Relaxed structures: Fm-3m NaCl(110) on Ia-3 Pr2O3(110)

4 cells of NaCl(110) on 1 of Pr2O3(110), with [1-11] along [1-1-1]; the film is strained by +1.0% and +1.0% in the plane and −0.7% along its normal. The learned potential PET-MAD placed the film on the substrate, for up to three pairs of terminations. DFT then relaxed up to 6 Å on each side of the interface, with the rest of the substrate held and the rest of the film rigid, and the same atoms of each slab alone.

The interface (40 Cl, 40 Na, 60 O and 40 Pr atoms), relaxed in r2SCAN+rVV10:
180
Lattice="9.7133 0 0 -3.2378 9.1578 0 0 0 51.2" pbc="T T F"
O 0.867 4.52 6.613
Pr 4.693 0.283 6.657
O 4.085 2.521 6.675
O 7.062 6.357 6.803
Pr 1.647 2.365 6.891
Pr 4.906 6.928 6.874
O 2.628 7.421 6.875
O -0.674 2.063 7.138
Pr -1.375 4.418 7.059
O 2.555 0.045 7.219
Pr 1.79 5.714 8.406
O 4.281 5.608 8.606
O 5.583 8.238 8.588
O 5.569 0.909 8.669
Pr -1.758 7.761 8.71
Pr 4.701 3.24 8.803
O 2.217 3.319 8.931
O 7.061 3.578 8.905
O -0.553 5.709 8.893
Pr 7.961 1.298 9.026
O -0.776 9.086 10.507
O 2.2 6.82 10.569
Pr 4.681 6.99 10.597
O -0.521 2.432 10.74
Pr 4.858 0.016 10.821
Pr -1.594 4.591 10.808
O 7.032 6.737 10.859
Pr 1.812 2.179 11.024
O 4.275 2.362 11.023
O 7.283 0.047 11.108
Pr -1.425 7.876 12.585
O 7.006 3.417 12.657
O 4.284 5.888 12.673
Pr 8.288 1.419 12.822
O -0.531 5.571 12.755
Pr 1.813 5.998 12.822
O 2.192 3.646 12.89
O 0.886 0.876 12.988
O 0.886 8.291 12.972
Pr 4.663 3.571 13.06
O 4.124 9.149 14.49
Pr 7.9 4.716 14.567
O -2.462 7.107 14.588
O 4.013 1.982 14.707
Pr 1.619 2.289 14.805
Pr 4.857 6.868 14.805
O -0.775 2.597 14.903
O 2.462 6.63 15.023
Pr 1.813 9.021 15.043
O 5.59 4.588 15.12
Pr 8.288 1.008 16.55
O 2.352 3.703 16.622
O -0.886 5.446 16.638
O 1.046 0.933 16.72
Pr 4.663 3.16 16.788
Pr -1.813 7.739 16.788
O 5.43 7.848 16.938
O 0.531 8.165 16.855
O 5.945 1.162 16.953
Pr 1.425 5.861 17.026
Pr 1.425 2.427 18.533
O 5.7 4.51 18.455
O 8.667 2.242 18.553
O 2.707 7.003 18.672
Pr 4.857 0 18.77
Pr -1.619 4.579 18.77
O 3.769 2.155 18.869
Pr 5.051 6.731 19.008
O -2.192 6.916 18.988
O 0.775 4.648 19.086
Pr 5.055 3.297 20.526
O 1.071 1.31 20.616
O 0.535 8.006 20.615
O 5.956 0.976 20.719
Pr 8.298 1.419 20.744
Pr 1.823 5.999 20.759
O 5.443 8.242 20.786
O 7.364 3.716 20.881
O 4.115 5.452 20.899
Pr -1.812 8.164 20.964
O 0.979 4.552 22.484
Pr 4.702 0.12 22.56
O 4.063 2.515 22.567
O 7.258 6.636 22.668
Pr 1.655 2.285 22.79
Pr 4.823 6.889 22.761
O 2.425 7.151 22.867
O 8.958 2.009 22.973
Pr -1.417 4.474 22.951
O -0.865 9.139 23.144
O 4.256 5.42 24.428
Pr 1.798 5.505 24.491
O 5.669 0.835 24.643
O 7.034 3.524 24.568
Pr -1.811 7.75 24.637
O 5.574 8.251 24.562
Pr 4.699 3.214 24.701
O -0.574 5.778 24.752
Pr 7.877 1.282 24.868
O 2.224 3.203 24.864
Na 4.837 6.884 26.304
Na -1.589 4.684 26.51
Na 5.113 0.374 26.903
Cl 0.284 0.621 26.946
Na 1.813 2.772 27.026
Cl 0.265 7.543 26.969
Cl 6.578 2.556 27.343
Cl 3.305 4.964 27.297
Cl 6.696 6.193 28.535
Cl 0.106 3.917 28.822
Cl 3.518 8.405 28.785
Cl 3.447 1.598 28.895
Na -1.418 8.476 28.885
Na 8.347 1.539 29.034
Na 1.731 6.242 28.966
Na 5.051 3.934 29.056
Na 5.096 0.454 30.815
Na 1.821 2.776 30.835
Na -1.439 5.064 30.782
Na 5.087 7.306 30.761
Cl 0.234 0.432 30.876
Cl 6.697 2.765 30.93
Cl 3.435 5.069 30.926
Cl 0.175 7.345 30.875
Cl 3.45 1.614 32.814
Na 8.306 1.614 32.814
Cl 0.212 3.904 32.814
Na 5.069 3.904 32.814
Na 1.831 6.193 32.814
Cl 6.688 6.193 32.814
Na -1.407 8.483 32.814
Cl 3.45 8.483 32.814
Cl 0.212 0.47 34.763
Na 5.069 0.47 34.763
Na 1.831 2.759 34.763
Cl 6.688 2.759 34.763
Na -1.407 5.049 34.763
Cl 3.45 5.049 34.763
Cl 0.212 7.338 34.763
Na 5.069 7.338 34.763
Cl 3.45 1.614 36.713
Na 8.306 1.614 36.713
Cl 0.212 3.904 36.713
Na 5.069 3.904 36.713
Na 1.831 6.193 36.713
Cl 6.688 6.193 36.713
Na -1.407 8.483 36.713
Cl 3.45 8.483 36.713
Cl 0.212 0.47 38.662
Na 5.069 0.47 38.662
Na 1.831 2.759 38.662
Cl 6.688 2.759 38.662
Na -1.407 5.049 38.662
Cl 3.45 5.049 38.662
Cl 0.212 7.338 38.662
Na 5.069 7.338 38.662
Cl 3.45 1.615 40.626
Na 8.302 1.615 40.58
Cl 0.213 3.904 40.626
Na 5.065 3.905 40.58
Na 1.827 6.194 40.58
Cl 6.688 6.194 40.626
Na -1.411 8.484 40.58
Cl 3.45 8.483 40.626
Cl 0.211 0.473 42.543
Cl 6.686 2.762 42.543
Cl 3.449 5.052 42.543
Cl 0.211 7.341 42.543
Na 5.072 0.473 42.634
Na 1.834 2.763 42.634
Na -1.403 5.052 42.634
Na 5.072 7.341 42.634
Na 8.304 1.619 44.334
Na 5.066 3.908 44.334
Na 1.828 6.198 44.334
Na -1.41 8.487 44.334
Cl 3.451 1.615 44.528
Cl 0.213 3.904 44.528
Cl 6.688 6.194 44.528
Cl 3.451 8.483 44.528

The strained slab of Fm-3m NaCl(110) alone (40 Cl and 40 Na atoms), relaxed in r2SCAN+rVV10:
80
Lattice="9.7133 0 0 -3.2378 9.1578 0 0 0 30.72" pbc="T T F"
Cl 0.314 0.505 6.567
Cl 6.788 2.793 6.568
Cl 3.551 5.087 6.567
Cl 0.31 7.374 6.566
Na 5.157 0.498 6.758
Na 1.926 2.791 6.756
Na -1.315 5.082 6.757
Na 5.166 7.374 6.758
Na 8.409 1.65 8.455
Na 5.169 3.94 8.455
Na 1.93 6.232 8.456
Na -1.306 8.521 8.452
Cl 3.549 1.653 8.553
Cl 0.312 3.943 8.552
Cl 6.787 6.233 8.554
Cl 3.549 8.521 8.552
Cl 0.314 0.509 10.478
Na 5.172 0.511 10.522
Na 1.932 2.8 10.522
Cl 6.791 2.799 10.475
Na -1.304 5.091 10.521
Cl 3.554 5.087 10.476
Cl 0.316 7.377 10.478
Na 5.171 7.378 10.521
Cl 3.555 1.655 12.439
Na 8.411 1.655 12.439
Cl 0.317 3.945 12.439
Na 5.174 3.945 12.439
Na 1.936 6.234 12.439
Cl 6.793 6.234 12.439
Na -1.302 8.524 12.439
Cl 3.555 8.524 12.439
Cl 0.317 0.51 14.389
Na 5.174 0.51 14.389
Na 1.936 2.8 14.389
Cl 6.793 2.8 14.389
Na -1.302 5.089 14.389
Cl 3.555 5.089 14.389
Cl 0.317 7.379 14.389
Na 5.174 7.379 14.389
Cl 3.555 1.655 16.338
Na 8.411 1.655 16.338
Cl 0.317 3.945 16.338
Na 5.174 3.945 16.338
Na 1.936 6.234 16.338
Cl 6.793 6.234 16.338
Na -1.302 8.524 16.338
Cl 3.555 8.524 16.338
Cl 0.317 0.51 18.287
Na 5.174 0.51 18.287
Na 1.936 2.8 18.287
Cl 6.793 2.8 18.287
Na -1.302 5.089 18.287
Cl 3.555 5.089 18.287
Cl 0.317 7.379 18.287
Na 5.174 7.379 18.287
Na 8.407 1.656 20.205
Na 5.17 3.946 20.205
Na 1.932 6.235 20.205
Na -1.306 8.524 20.205
Cl 3.555 1.655 20.252
Cl 0.318 3.945 20.252
Cl 6.793 6.234 20.252
Cl 3.555 8.524 20.252
Cl 0.316 0.513 22.169
Cl 6.792 2.803 22.169
Cl 3.554 5.092 22.169
Cl 0.316 7.382 22.169
Na 5.177 0.514 22.26
Na 1.939 2.803 22.26
Na -1.298 5.093 22.26
Na 5.177 7.382 22.26
Na 8.409 1.66 23.96
Na 5.171 3.949 23.96
Na 1.933 6.239 23.96
Na -1.304 8.528 23.96
Cl 3.556 1.655 24.154
Cl 0.318 3.945 24.154
Cl 6.793 6.234 24.154
Cl 3.556 8.524 24.154

The interface (40 Cl, 40 Na, 60 O and 40 Pr atoms), relaxed in r2SCAN+rVV10:
180
Lattice="9.7133 0 0 -3.2378 9.1578 0 0 0 51.2" pbc="T T F"
O 5.508 0.887 6.63
Pr 1.831 5.555 6.553
O 4.161 5.484 6.729
O 5.801 8.458 6.654
Pr 4.645 3.156 6.788
O -0.451 5.91 6.849
Pr -1.797 7.779 6.779
Pr 7.79 1.261 6.973
O 2.131 3.393 6.954
O 6.869 3.48 7.06
O -0.818 9.1 8.326
Pr 4.704 6.978 8.381
O 2.193 6.778 8.472
O -0.578 2.375 8.621
Pr -1.568 4.563 8.617
O 7.086 6.776 8.704
Pr 1.596 9.155 8.684
Pr 1.749 2.193 8.938
O 4.24 2.357 8.933
O 7.221 0.102 8.957
O 4.31 5.918 10.543
Pr -1.449 7.882 10.513
O 7.031 3.436 10.551
Pr 8.248 1.405 10.711
O -0.545 5.603 10.654
Pr 1.805 5.985 10.724
O 2.204 3.648 10.802
O 0.867 0.888 10.87
Pr 4.689 3.571 10.932
O 0.865 8.288 10.861
O 4.124 9.149 12.414
Pr 7.9 4.716 12.492
O -2.462 7.107 12.512
O 4.013 1.982 12.632
Pr 1.619 2.289 12.73
Pr 4.857 6.868 12.73
O -0.775 2.597 12.828
O 2.462 6.63 12.947
O 5.59 4.588 13.045
Pr 1.813 9.021 12.967
Pr 8.288 1.008 14.475
O 2.352 3.703 14.547
O 1.046 0.933 14.645
O -0.886 5.446 14.563
Pr 4.663 3.16 14.712
Pr -1.813 7.739 14.712
O 0.531 8.165 14.78
O 5.945 1.162 14.878
O 5.43 7.848 14.862
Pr 1.425 5.861 14.95
O 5.7 4.51 16.38
O 8.667 2.242 16.478
Pr 1.425 2.427 16.457
O 2.707 7.003 16.597
Pr 4.857 0 16.695
Pr -1.619 4.579 16.695
O 3.769 2.155 16.793
Pr 5.051 6.731 16.933
O -2.192 6.916 16.913
O 0.775 4.648 17.011
Pr 5.051 3.297 18.44
O 1.046 1.309 18.528
O 0.531 7.996 18.512
O 5.945 0.993 18.61
Pr 8.288 1.419 18.678
Pr 1.813 5.998 18.678
O 5.43 8.225 18.745
O 7.361 3.712 18.828
O 4.124 5.455 18.844
Pr -1.813 8.15 18.916
Pr 4.632 0.15 20.43
O 3.999 2.546 20.447
O 0.868 4.593 20.365
O 7.245 6.554 20.579
Pr 1.607 2.288 20.662
Pr 4.848 6.861 20.662
O 2.454 7.194 20.776
O 8.923 2.061 20.855
Pr -1.42 4.439 20.882
O 2.326 0.011 20.958
Pr 1.811 5.634 22.458
O 5.532 8.25 22.519
O 5.485 0.875 22.551
O 4.245 5.56 22.621
Pr 4.63 3.199 22.681
Pr -1.845 7.728 22.703
O 2.195 3.29 22.808
O 6.985 3.629 22.764
Pr 7.88 1.274 22.88
O -0.562 5.687 22.88
O 2.439 0.062 24.155
O -0.459 2.472 24.275
Pr 4.639 7.093 24.403
Pr 8.073 4.546 24.522
O 2.107 6.846 24.462
Pr 4.853 0.037 24.622
O 6.953 6.679 24.642
Pr 1.828 2.123 24.746
O 7.203 0.131 24.819
O 4.227 2.448 24.846
Na 1.688 5.866 26.649
Na -1.882 7.637 26.57
Na 8.04 0.948 26.731
Na 4.706 2.955 26.991
Cl 0.266 3.516 27.005
Cl 6.397 5.019 27.068
Cl 3.133 0.648 27.208
Cl 3.375 7.7 27.318
Cl 6.449 8.868 28.74
Cl -0.092 6.57 28.783
Cl 6.479 1.912 28.874
Cl 3.211 4.234 28.901
Na 1.586 1.988 29.003
Na 8.106 4.238 28.976
Na 4.909 6.443 29.005
Na 1.608 8.779 29.056
Na 8.06 0.76 30.836
Na 1.565 5.388 30.815
Na -1.649 7.697 30.805
Cl 3.206 0.808 30.93
Cl -0.045 3.075 30.9
Na 4.835 3.095 30.861
Cl 6.482 5.382 30.92
Cl 3.218 7.639 30.957
Na 1.591 1.94 32.843
Cl 6.448 1.94 32.843
Cl 3.21 4.229 32.843
Na 8.067 4.229 32.843
Cl -0.028 6.518 32.843
Na 4.829 6.518 32.843
Na 1.591 8.808 32.843
Cl 6.448 8.808 32.843
Cl 3.21 0.795 34.792
Na 8.067 0.795 34.792
Cl -0.028 3.084 34.792
Na 4.829 3.084 34.792
Na 1.591 5.374 34.792
Cl 6.448 5.374 34.792
Na -1.646 7.663 34.792
Cl 3.21 7.663 34.792
Na 1.591 1.94 36.741
Cl 6.448 1.94 36.741
Cl 3.21 4.229 36.741
Na 8.067 4.229 36.741
Cl -0.028 6.518 36.741
Na 4.829 6.518 36.741
Na 1.591 8.808 36.741
Cl 6.448 8.808 36.741
Cl 3.21 0.795 38.691
Na 8.067 0.795 38.691
Cl -0.028 3.084 38.691
Na 4.829 3.084 38.691
Na 1.591 5.374 38.691
Cl 6.448 5.374 38.691
Na -1.646 7.663 38.691
Cl 3.21 7.663 38.691
Na 1.587 1.94 40.609
Na 8.063 4.23 40.609
Na 4.825 6.519 40.609
Na 1.587 8.809 40.609
Cl 6.449 1.94 40.655
Cl 3.211 4.229 40.655
Cl -0.027 6.519 40.655
Cl 6.449 8.808 40.655
Cl 3.209 0.798 42.572
Cl -0.029 3.087 42.572
Cl 6.447 5.377 42.572
Cl 3.209 7.666 42.572
Na 8.07 0.798 42.663
Na 4.833 3.088 42.663
Na 1.595 5.377 42.663
Na -1.643 7.667 42.663
Na 1.589 1.944 44.363
Na 8.064 4.233 44.363
Na 4.826 6.523 44.363
Na 1.589 8.812 44.363
Cl 6.449 1.94 44.557
Cl 3.211 4.229 44.557
Cl -0.027 6.519 44.557
Cl 6.449 8.808 44.557
